Relaxed structures: P41212 MgAs4(100) on P-4m2 InGaSb2(100) [zincblende (110)]

2 cells of MgAs4(100) on 6 of InGaSb2(100), with [010] along [021]; the film is strained by +1.5% and −1.9% in the plane and +0.1% along its normal. The learned potential PET-MAD placed the film on the substrate, for up to three pairs of terminations. DFT then relaxed up to 6 Å on each side of the interface, with the rest of the substrate held and the rest of the film rigid, and the same atoms of each slab alone.

The interface (144 As, 30 Ga, 30 In, 36 Mg and 60 Sb atoms), relaxed in r2SCAN+rVV10:
300
Lattice="8.8893 6.3882 0 -8.8893 12.7764 0 0 0 60.48" pbc="T T F"
Sb -2.229 4.46 7.126
Sb 2.215 4.46 7.126
Sb -6.674 10.848 7.126
Sb -2.229 10.848 7.126
Sb 2.215 10.848 7.126
Sb -2.229 17.236 7.126
In -0.007 5.939 7.877
In 4.437 5.939 7.877
In -4.452 12.327 7.877
In -0.007 12.327 7.877
In 4.438 12.327 7.877
In -0.007 18.715 7.877
Ga -2.217 3.246 9.508
Ga 2.228 3.246 9.508
Ga -6.662 9.634 9.508
Ga -2.217 9.634 9.508
Ga 2.228 9.634 9.508
Ga -2.217 16.023 9.508
Sb 0.003 1.752 9.568
Sb -4.441 8.14 9.568
Sb 0.003 8.14 9.568
Sb 4.448 8.14 9.568
Sb -4.441 14.528 9.568
Sb 0.003 14.528 9.568
In 0 0 11.786
Sb -2.222 4.681 11.786
Sb 2.222 4.681 11.786
In -4.445 6.388 11.786
In 0 6.388 11.786
In 4.445 6.388 11.786
Sb -6.667 11.069 11.786
Sb -2.222 11.069 11.786
Sb 2.222 11.069 11.786
In -4.445 12.776 11.786
In 0 12.776 11.786
Sb -2.222 17.457 11.786
Sb 0 1.708 14.008
Ga -2.222 3.194 14.008
Ga 2.222 3.194 14.008
Sb -4.445 8.096 14.008
Sb 0 8.096 14.008
Sb 4.445 8.096 14.008
Ga -6.667 9.582 14.008
Ga -2.222 9.582 14.008
Ga 2.222 9.582 14.008
Sb -4.445 14.484 14.008
Sb 0 14.484 14.008
Ga -2.222 15.971 14.008
In 0 0 16.23
Sb -2.222 4.681 16.23
Sb 2.222 4.681 16.23
In -4.445 6.388 16.23
In 0 6.388 16.23
In 4.445 6.388 16.23
Sb -6.667 11.069 16.23
Sb -2.222 11.069 16.23
Sb 2.222 11.069 16.23
In -4.445 12.776 16.23
In 0 12.776 16.23
Sb -2.222 17.457 16.23
Sb 0 1.708 18.453
Ga -2.222 3.194 18.453
Ga 2.222 3.194 18.453
Sb -4.445 8.096 18.453
Sb 0 8.096 18.453
Sb 4.445 8.096 18.453
Ga -6.667 9.582 18.453
Ga -2.222 9.582 18.453
Ga 2.222 9.582 18.453
Sb -4.445 14.484 18.453
Sb 0 14.484 18.453
Ga -2.222 15.971 18.453
In 0 0 20.675
Sb -2.222 4.681 20.675
Sb 2.222 4.681 20.675
In -4.445 6.388 20.675
In 0 6.388 20.675
In 4.445 6.388 20.675
Sb -6.667 11.069 20.675
Sb -2.222 11.069 20.675
Sb 2.222 11.069 20.675
In -4.445 12.776 20.675
In 0 12.776 20.675
Sb -2.222 17.457 20.675
Sb 0.022 8.142 22.827
Ga 6.641 9.491 22.798
Sb 0.011 1.704 22.913
Ga 2.225 3.256 22.919
Sb 4.421 8.04 22.948
Ga -2.203 9.631 22.89
Ga 2.249 9.592 22.935
Sb -4.484 14.516 22.878
Ga -2.214 15.916 22.853
Ga 2.225 15.934 22.86
Sb -4.412 8.075 22.966
Sb 0.019 14.417 22.994
In 0.121 6.186 24.816
Sb -6.647 11.27 24.902
Sb -2.362 11.441 24.901
Sb -2.092 4.526 25.004
Sb -2.193 17.428 25.026
In 4.519 12.55 25.077
In -0.05 0.094 25.229
Sb 2.353 4.601 25.224
In 4.532 6.416 25.273
In -4.551 13.172 25.345
Sb 2.201 10.961 25.361
In 0.07 12.858 25.413
Ga -2.729 9.309 26.304
Sb -0.472 8.187 26.653
Ga 1.765 15.915 26.749
Ga -2.448 15.684 26.98
Ga -1.643 2.954 27.128
Sb -4.931 8.084 27.299
Ga 2.198 2.943 27.37
Sb 4.974 8.101 27.474
Sb 0.229 1.258 27.732
Ga 1.373 9.682 27.748
Sb -0.169 14.565 27.799
Sb -4.468 14.341 27.915
Mg 2.864 11.97 28.471
As 2.28 7.54 28.747
As -1.752 4.793 28.826
Mg -1.726 7.381 28.899
As 1.893 4.419 29.344
As 5.517 6.207 29.279
As 0.425 11.389 29.371
As -3.86 8.53 29.69
As 4.909 10.988 29.811
As 0.371 7.699 30.284
As -0.213 4.074 30.587
As 7.466 6.544 30.711
As 3.799 7.278 30.679
Mg 0.841 13.872 30.748
As 3.31 3.401 31.004
Mg -3.489 10.815 31.103
As -3.87 6.629 31.273
As 0.727 9.874 31.323
As -3.237 13.412 31.292
As 1.207 16.521 31.262
As 4.691 9.341 31.593
As -6.677 14.114 31.768
As -2.203 17.272 31.812
As 0.302 6.016 31.997
As 2.823 12.801 32.214
As -1.476 9.609 32.286
Mg 7.169 8.577 32.548
As -5.627 10.089 32.541
As -1.151 13.287 32.52
Mg 2.816 5.465 32.698
As -4.713 13.728 33.209
As -0.204 16.938 33.196
Mg -1.725 7.075 33.341
Mg 2.756 10.308 33.281
As 0.689 1.675 33.666
As 5.178 4.863 33.719
As -1.405 11.325 33.996
As 3.035 14.48 33.962
As -1.971 4.513 34.128
As 2.503 7.768 34.147
As -5.468 11.688 34.35
As -0.988 14.896 34.322
As 1.484 3.763 34.625
As 5.929 6.957 34.625
As -3.612 8.177 34.835
As 0.833 11.371 34.835
As 0.325 7.737 35.219
As 4.77 10.931 35.219
Mg -7.917 12.282 35.332
Mg -3.472 15.476 35.332
Mg -3.468 10.683 35.91
Mg 0.977 13.877 35.91
As -0.497 4.15 36.034
As 3.947 7.344 36.034
As 3.056 3.375 36.433
As 7.501 6.569 36.433
As -3.789 6.545 36.627
As 0.655 9.739 36.627
As -3.257 13.235 36.845
As 1.188 16.429 36.845
As 0.289 6.197 37.088
As 4.734 9.391 37.088
As -6.677 14.067 37.326
As -2.233 17.261 37.326
As -1.582 9.651 37.539
As 2.863 12.845 37.539
As -5.523 10.091 37.915
As -1.078 13.285 37.915
Mg 2.724 5.548 38.035
Mg 7.169 8.742 38.035
Mg -1.724 7.145 38.614
Mg 2.72 10.339 38.614
As -4.696 13.681 38.737
As -0.251 16.875 38.737
As 0.641 1.681 39.137
As 5.085 4.875 39.137
As -1.402 11.284 39.328
As 3.042 14.478 39.328
As -1.939 4.596 39.55
As 2.505 7.79 39.55
As -5.48 11.63 39.787
As -1.035 14.824 39.787
As 1.484 3.763 40.029
As 5.929 6.957 40.029
As -3.612 8.177 40.239
As 0.833 11.371 40.239
As 0.325 7.737 40.623
As 4.77 10.931 40.623
Mg -7.917 12.282 40.736
Mg -3.472 15.476 40.736
Mg -3.468 10.683 41.314
Mg 0.977 13.877 41.314
As -0.497 4.15 41.438
As 3.947 7.344 41.438
As 3.056 3.375 41.837
As 7.501 6.569 41.837
As -3.789 6.545 42.032
As 0.655 9.739 42.032
As -3.257 13.235 42.249
As 1.188 16.429 42.249
As 0.289 6.197 42.492
As 4.734 9.391 42.492
As -6.677 14.067 42.73
As -2.233 17.261 42.73
As -1.582 9.651 42.943
As 2.863 12.845 42.943
As -5.523 10.091 43.318
As -1.078 13.285 43.318
Mg 2.724 5.548 43.439
Mg 7.169 8.742 43.439
Mg -1.724 7.145 44.018
Mg 2.72 10.339 44.018
As -4.696 13.681 44.141
As -0.251 16.875 44.141
As 0.641 1.681 44.541
As 5.085 4.875 44.541
As -1.402 11.284 44.733
As 3.042 14.478 44.733
As -1.939 4.596 44.954
As 2.505 7.79 44.954
As -5.48 11.63 45.191
As -1.035 14.824 45.191
As 1.484 3.763 45.433
As 5.929 6.957 45.433
As -3.612 8.177 45.643
As 0.833 11.371 45.643
As 0.325 7.737 46.027
As 4.77 10.931 46.027
Mg -7.917 12.282 46.14
Mg -3.472 15.476 46.14
Mg -3.468 10.683 46.718
Mg 0.977 13.877 46.718
As -0.497 4.15 46.842
As 3.947 7.344 46.842
As 3.056 3.375 47.241
As 7.501 6.569 47.241
As -3.789 6.545 47.435
As 0.655 9.739 47.435
As -3.257 13.235 47.652
As 1.188 16.429 47.652
As 0.239 6.205 47.897
As 4.684 9.399 47.897
As -6.691 14.065 48.042
As -2.246 17.259 48.042
As -1.562 9.678 48.37
As 2.883 12.872 48.37
Mg 2.67 5.53 48.773
Mg 7.115 8.724 48.773
As -5.546 10.109 48.774
As -1.101 13.304 48.774
Mg -1.769 7.224 49.408
Mg 2.676 10.418 49.408
As -4.771 13.601 49.5
As -0.327 16.795 49.5
As 0.614 1.783 49.784
As 5.058 4.977 49.784
As -1.506 11.305 50.164
As 2.938 14.499 50.164
As -1.867 4.619 50.459
As 2.578 7.813 50.459
As -5.48 11.604 50.685
As -1.036 14.798 50.685
As 1.755 3.645 50.857
As 6.2 6.839 50.857
As -3.693 8.32 51.037
As 0.751 11.514 51.037
Mg -8.075 12.307 51.115
Mg -3.63 15.501 51.115
As 0.291 7.546 51.401
As 4.736 10.74 51.401
As -0.231 4.126 52.232
As -3.034 6.386 52.161
As 4.213 7.32 52.232
As 1.411 9.58 52.161
As 3.144 2.792 52.677
As 7.588 5.986 52.677
Mg 2.836 5.255 53.193
Mg 7.28 8.449 53.193
As 0.359 6.176 53.413
As 4.803 9.37 53.413

The strained slab of P41212 MgAs4(100) alone (144 As and 36 Mg atoms), relaxed in r2SCAN+rVV10:
180
Lattice="8.8893 6.3882 0 -8.8893 12.7764 0 0 0 38.4" pbc="T T F"
As -1.861 4.746 6.767
As 2.584 7.94 6.767
Mg -1.924 7.404 7.001
Mg 2.521 10.597 7.002
As -4.196 8.42 7.53
As 0.249 11.613 7.53
As 0.468 8.034 7.984
As 4.912 11.228 7.984
As 1.697 4.585 8.069
As 6.142 7.778 8.069
As -0.606 4.235 8.776
As 3.84 7.428 8.777
Mg -3.489 10.493 9.055
Mg 0.955 13.687 9.055
As 3.253 3.273 9.199
As 7.699 6.466 9.198
As -3.817 6.875 9.379
As 0.628 10.069 9.379
As -3.291 13.193 9.509
As 1.154 16.387 9.508
As 0.374 6.309 9.747
As 4.819 9.503 9.747
As -6.676 14.013 10.051
As -2.23 17.207 10.052
As -1.479 9.579 10.467
As 2.965 12.774 10.466
As -5.626 10.042 10.719
As -1.182 13.236 10.719
Mg 2.783 5.497 10.864
Mg 7.227 8.69 10.864
As -4.683 13.629 11.443
As -0.237 16.823 11.443
Mg -1.735 7.12 11.46
Mg 2.71 10.314 11.459
As 0.693 1.691 11.891
As 5.138 4.885 11.891
As -1.395 11.269 12.181
As 3.049 14.463 12.181
As -1.927 4.582 12.311
As 2.517 7.776 12.311
As -5.497 11.616 12.558
As -1.053 14.809 12.558
As 1.5 3.778 12.804
As 5.944 6.972 12.804
As -3.596 8.192 13.014
As 0.849 11.386 13.014
As 0.341 7.752 13.398
As 4.786 10.946 13.398
Mg -7.901 12.296 13.511
Mg -3.457 15.491 13.511
Mg -3.452 10.698 14.089
Mg 0.993 13.892 14.089
As -0.481 4.165 14.213
As 3.963 7.359 14.213
As 3.072 3.39 14.612
As 7.516 6.584 14.612
As -3.774 6.559 14.806
As 0.671 9.754 14.806
As -3.241 13.25 15.023
As 1.203 16.444 15.023
As 0.305 6.212 15.267
As 4.749 9.406 15.267
As -6.662 14.082 15.505
As -2.217 17.276 15.505
As -1.566 9.666 15.718
As 2.879 12.86 15.718
As -5.507 10.105 16.093
As -1.062 13.3 16.093
Mg 2.74 5.563 16.214
Mg 7.185 8.757 16.214
Mg -1.709 7.159 16.793
Mg 2.736 10.353 16.793
As -4.68 13.695 16.916
As -0.235 16.889 16.916
As 0.657 1.695 17.316
As 5.101 4.889 17.316
As -1.387 11.299 17.507
As 3.058 14.493 17.507
As -1.924 4.611 17.729
As 2.521 7.805 17.729
As -5.464 11.645 17.965
As -1.02 14.839 17.965
As 1.5 3.778 18.208
As 5.944 6.972 18.208
As -3.596 8.192 18.418
As 0.849 11.386 18.418
As 0.341 7.752 18.802
As 4.786 10.946 18.802
Mg -7.901 12.296 18.915
Mg -3.457 15.491 18.915
Mg -3.452 10.698 19.493
Mg 0.993 13.892 19.493
As -0.481 4.165 19.617
As 3.963 7.359 19.617
As 3.072 3.39 20.016
As 7.516 6.584 20.016
As -3.774 6.559 20.21
As 0.671 9.754 20.21
As -3.241 13.25 20.427
As 1.203 16.444 20.427
As 0.305 6.212 20.671
As 4.749 9.406 20.671
As -6.662 14.082 20.909
As -2.217 17.276 20.909
As -1.566 9.666 21.122
As 2.879 12.86 21.122
As -5.507 10.105 21.497
As -1.062 13.3 21.497
Mg 2.74 5.563 21.618
Mg 7.185 8.757 21.618
Mg -1.709 7.159 22.197
Mg 2.736 10.353 22.197
As -4.68 13.695 22.32
As -0.235 16.889 22.32
As 0.657 1.695 22.72
As 5.101 4.889 22.72
As -1.387 11.299 22.911
As 3.058 14.493 22.911
As -1.924 4.611 23.133
As 2.521 7.805 23.133
As -5.464 11.645 23.369
As -1.02 14.839 23.369
As 1.5 3.778 23.612
As 5.944 6.972 23.612
As -3.596 8.192 23.822
As 0.849 11.386 23.822
As 0.341 7.752 24.206
As 4.786 10.946 24.206
Mg -7.901 12.296 24.319
Mg -3.457 15.491 24.319
Mg -3.452 10.698 24.897
Mg 0.993 13.892 24.897
As -0.481 4.165 25.021
As 3.963 7.359 25.021
As 3.072 3.39 25.42
As 7.516 6.584 25.42
As -3.774 6.559 25.614
As 0.671 9.754 25.614
As -3.241 13.25 25.831
As 1.203 16.444 25.831
As 0.255 6.22 26.076
As 4.7 9.414 26.076
As -6.675 14.08 26.221
As -2.231 17.274 26.221
As -1.546 9.693 26.549
As 2.898 12.887 26.549
Mg 2.686 5.545 26.952
Mg 7.13 8.739 26.952
As -5.53 10.124 26.953
As -1.086 13.318 26.953
Mg -1.753 7.239 27.587
Mg 2.692 10.433 27.587
As -4.756 13.615 27.679
As -0.311 16.809 27.679
As 0.629 1.798 27.962
As 5.074 4.992 27.962
As -1.491 11.32 28.343
As 2.954 14.514 28.343
As -1.851 4.633 28.638
As 2.593 7.828 28.638
As -5.465 11.618 28.864
As -1.02 14.813 28.864
As 1.771 3.659 29.036
As 6.215 6.854 29.036
As -3.678 8.335 29.216
As 0.767 11.529 29.216
Mg -8.059 12.322 29.294
Mg -3.614 15.516 29.294
As 0.306 7.561 29.579
As 4.751 10.755 29.579
As -3.018 6.401 30.34
As 1.427 9.595 30.34
As -0.216 4.141 30.411
As 4.229 7.335 30.411
As 3.159 2.807 30.856
As 7.604 6.001 30.856
Mg 2.851 5.269 31.372
Mg 7.296 8.463 31.372
As 0.374 6.191 31.592
As 4.819 9.385 31.592

The interface (144 As, 30 Ga, 30 In, 36 Mg and 60 Sb atoms), relaxed in r2SCAN+rVV10:
300
Lattice="8.8893 6.3882 0 -8.8893 12.7764 0 0 0 60.48" pbc="T T F"
Sb -0.003 1.559 6.984
Sb -4.447 7.947 6.984
Sb -0.003 7.947 6.984
Sb 4.442 7.947 6.984
Sb -4.447 14.336 6.984
Sb -0.003 14.336 6.984
Ga 2.219 2.757 7.844
Ga -2.225 9.146 7.844
Ga 2.219 9.146 7.844
Ga 6.664 9.146 7.844
Ga -2.225 15.534 7.844
Ga 2.219 15.534 7.844
In 0.003 0.08 9.417
In -4.442 6.468 9.417
In 0.003 6.468 9.417
In 4.447 6.468 9.417
In -4.442 12.856 9.417
In 0.003 12.856 9.417
Sb -2.223 4.736 9.577
Sb 2.222 4.736 9.577
Sb -6.668 11.124 9.577
Sb -2.223 11.124 9.577
Sb 2.222 11.124 9.577
Sb -2.223 17.512 9.577
Sb 0 1.708 11.745
Ga -2.222 3.194 11.745
Ga 2.222 3.194 11.745
Sb -4.445 8.096 11.745
Sb 0 8.096 11.745
Sb 4.445 8.096 11.745
Ga -6.667 9.582 11.745
Ga -2.222 9.582 11.745
Ga 2.222 9.582 11.745
Sb -4.445 14.484 11.745
Sb 0 14.484 11.745
Ga -2.222 15.971 11.745
In 0 0 13.967
Sb -2.222 4.681 13.967
Sb 2.222 4.681 13.967
In -4.445 6.388 13.967
In 0 6.388 13.967
In 4.445 6.388 13.967
Sb -6.667 11.069 13.967
Sb -2.222 11.069 13.967
Sb 2.222 11.069 13.967
In -4.445 12.776 13.967
In 0 12.776 13.967
Sb -2.222 17.457 13.967
Sb 0 1.708 16.189
Ga -2.222 3.194 16.189
Ga 2.222 3.194 16.189
Sb -4.445 8.096 16.189
Sb 0 8.096 16.189
Sb 4.445 8.096 16.189
Ga -6.667 9.582 16.189
Ga -2.222 9.582 16.189
Ga 2.222 9.582 16.189
Sb -4.445 14.484 16.189
Sb 0 14.484 16.189
Ga -2.222 15.971 16.189
In 0 0 18.412
Sb -2.222 4.681 18.412
Sb 2.222 4.681 18.412
In -4.445 6.388 18.412
In 0 6.388 18.412
In 4.445 6.388 18.412
Sb -6.667 11.069 18.412
Sb -2.222 11.069 18.412
Sb 2.222 11.069 18.412
In -4.445 12.776 18.412
In 0 12.776 18.412
Sb -2.222 17.457 18.412
Sb 0 1.708 20.634
Ga -2.222 3.194 20.634
Ga 2.222 3.194 20.634
Sb -4.445 8.096 20.634
Sb 0 8.096 20.634
Sb 4.445 8.096 20.634
Ga -6.667 9.582 20.634
Ga -2.222 9.582 20.634
Ga 2.222 9.582 20.634
Sb -4.445 14.484 20.634
Sb 0 14.484 20.634
Ga -2.222 15.971 20.634
Sb 2.202 4.654 22.842
In -0.053 6.322 22.809
Sb 2.257 11.09 22.771
Sb -2.254 17.469 22.814
Sb -2.278 4.631 22.883
In -4.431 6.443 22.904
In 4.421 6.389 22.862
In 8.827 6.424 22.884
Sb -2.149 11.059 22.892
Sb -6.688 11.156 22.861
In -4.387 12.751 22.853
In 0.053 12.822 22.881
Ga 2.24 9.414 24.799
Ga 2.153 3.063 24.981
Sb -4.544 8.357 25.024
Sb -4.361 14.567 25.003
Sb 0.045 14.776 24.971
Sb 0.045 7.977 25.071
Ga -2.148 9.498 25.095
Ga 6.638 9.505 25.104
Sb -0.059 1.58 25.208
Sb 4.439 7.955 25.19
Ga -2.188 16.229 25.17
Ga -6.683 9.974 25.28
In 0.025 12.594 26.593
Sb 2.272 11.024 26.841
In 4.421 5.762 27.021
In 0.345 5.886 26.954
In -4.787 12.728 27.039
In 4.3 12.906 27.048
Sb -2.269 4.867 27.122
Sb -2.335 11.203 27.232
Sb 2.297 4.003 27.399
Sb -2.117 17.171 27.628
In 8.665 6.536 27.741
Sb -6.826 11.062 27.822
Mg 0.969 10.013 28.983
As 0.889 7.436 29.072
As 5.009 9.127 29.055
As -0.201 2.589 29.162
As 3.519 13.789 29.513
As 4.367 6.671 29.58
Mg -3.358 5.548 29.652
As -1.307 10.956 29.676
As -1.331 7.196 29.941
As 3.12 10.002 30.43
As -2.034 2.926 30.751
Mg -5.327 9.815 30.801
As 2.279 6.568 30.861
As 1.413 2.453 30.973
As 5.98 5.831 31.151
Mg -0.885 13.138 31.18
As -1.331 9.138 31.406
As -5 12.459 31.412
As -0.583 15.746 31.393
As 3.379 12.256 31.451
As -1.539 5.3 31.638
As 4.899 3.736 31.897
As 0.499 0.438 31.972
As 2.964 8.443 32.248
As -3.462 8.802 32.421
As 1.13 11.939 32.375
As 1.524 15.617 32.594
Mg 0.942 4.525 32.707
As -2.957 12.424 32.71
Mg 5.492 7.783 32.931
As -2.023 16.086 33.327
Mg -3.456 6.28 33.435
As -6.414 12.838 33.359
Mg 0.885 9.445 33.47
As 3.365 4.038 33.791
As 7.882 7.195 33.882
As 1.268 13.655 34.081
As -3.204 10.462 34.171
As 0.688 6.861 34.269
As 5.18 10.129 34.288
As -7.215 10.789 34.443
As -2.801 14.059 34.484
As -0.294 2.916 34.771
As 4.151 6.11 34.771
As -0.945 10.524 34.981
As 3.5 13.718 34.981
As -1.452 6.89 35.365
As 2.992 10.084 35.365
Mg -5.25 14.628 35.478
Mg -0.806 17.823 35.478
Mg -5.246 9.836 36.056
Mg -0.801 13.03 36.056
As -2.275 3.303 36.18
As 2.169 6.497 36.18
As 1.278 2.528 36.579
As 5.723 5.722 36.579
As -1.123 8.891 36.774
As 3.322 12.086 36.774
As -5.035 12.388 36.991
As -0.59 15.582 36.991
As -1.489 5.35 37.234
As 2.955 8.544 37.234
As 0.434 0.443 37.472
As 4.879 3.637 37.472
As -3.36 8.804 37.685
As 1.085 11.998 37.685
As -2.856 12.437 38.06
As 1.589 15.632 38.06
Mg 0.946 4.701 38.181
Mg 5.391 7.895 38.181
Mg -3.502 6.297 38.76
Mg 0.942 9.491 38.76
As -6.474 12.833 38.883
As -2.029 16.027 38.883
As 3.308 4.027 39.283
As 7.752 7.221 39.283
As -3.18 10.437 39.475
As 1.264 13.631 39.475
As 0.727 6.943 39.696
As 5.172 10.137 39.696
As -7.258 10.783 39.933
As -2.814 13.977 39.933
As -0.294 2.916 40.175
As 4.151 6.11 40.175
As -0.945 10.524 40.385
As 3.5 13.718 40.385
As -1.452 6.89 40.769
As 2.992 10.084 40.769
Mg -5.25 14.628 40.883
Mg -0.806 17.823 40.883
Mg -5.246 9.836 41.46
Mg -0.801 13.03 41.46
As -2.275 3.303 41.584
As 2.169 6.497 41.584
As 1.278 2.528 41.983
As 5.723 5.722 41.983
As -1.123 8.891 42.178
As 3.322 12.086 42.178
As -5.035 12.388 42.395
As -0.59 15.582 42.395
As -1.489 5.35 42.638
As 2.955 8.544 42.638
As 0.434 0.443 42.876
As 4.879 3.637 42.876
As -3.36 8.804 43.089
As 1.085 11.998 43.089
As -2.856 12.437 43.465
As 1.589 15.632 43.465
Mg 0.946 4.701 43.585
Mg 5.391 7.895 43.585
Mg -3.502 6.297 44.164
Mg 0.942 9.491 44.164
As -6.474 12.833 44.287
As -2.029 16.027 44.287
As 3.308 4.027 44.687
As 7.752 7.221 44.687
As -3.18 10.437 44.879
As 1.264 13.631 44.879
As 0.727 6.943 45.1
As 5.172 10.137 45.1
As -7.258 10.783 45.337
As -2.814 13.977 45.337
As -0.294 2.916 45.579
As 4.151 6.11 45.579
As -0.945 10.524 45.789
As 3.5 13.718 45.789
As -1.452 6.89 46.173
As 2.992 10.084 46.173
Mg -5.25 14.628 46.286
Mg -0.806 17.823 46.286
Mg -5.246 9.836 46.864
Mg -0.801 13.03 46.864
As -2.275 3.303 46.988
As 2.169 6.497 46.988
As 1.278 2.528 47.387
As 5.723 5.722 47.387
As -1.123 8.891 47.581
As 3.322 12.086 47.581
As -5.035 12.388 47.798
As -0.59 15.582 47.798
As -1.539 5.357 48.043
As 2.906 8.552 48.043
As 0.42 0.441 48.188
As 4.865 3.635 48.188
As -3.34 8.83 48.516
As 1.104 12.025 48.516
Mg 0.892 4.683 48.919
Mg 5.337 7.877 48.919
As -2.879 12.456 48.92
As 1.565 15.65 48.92
Mg -3.547 6.377 49.554
Mg 0.898 9.571 49.554
As -6.549 12.753 49.646
As -2.105 15.947 49.646
As 3.28 4.129 49.93
As 7.725 7.324 49.93
As -3.284 10.458 50.31
As 1.16 13.652 50.31
As 0.799 6.965 50.605
As 5.244 10.16 50.605
As -7.258 10.756 50.831
As -2.814 13.95 50.831
As -0.023 2.797 51.003
As 4.422 5.991 51.003
As -1.027 10.667 51.183
As 3.418 13.861 51.183
Mg -5.408 14.654 51.261
Mg -0.964 17.848 51.261
As -1.487 6.699 51.547
As 2.957 9.893 51.547
As -0.367 8.733 52.307
As 4.078 11.927 52.307
As -2.01 3.278 52.378
As 2.435 6.473 52.378
As 1.366 1.944 52.823
As 5.81 5.139 52.823
Mg 1.058 4.407 53.339
Mg 5.502 7.601 53.339
As -1.419 5.329 53.559
As 3.025 8.523 53.559
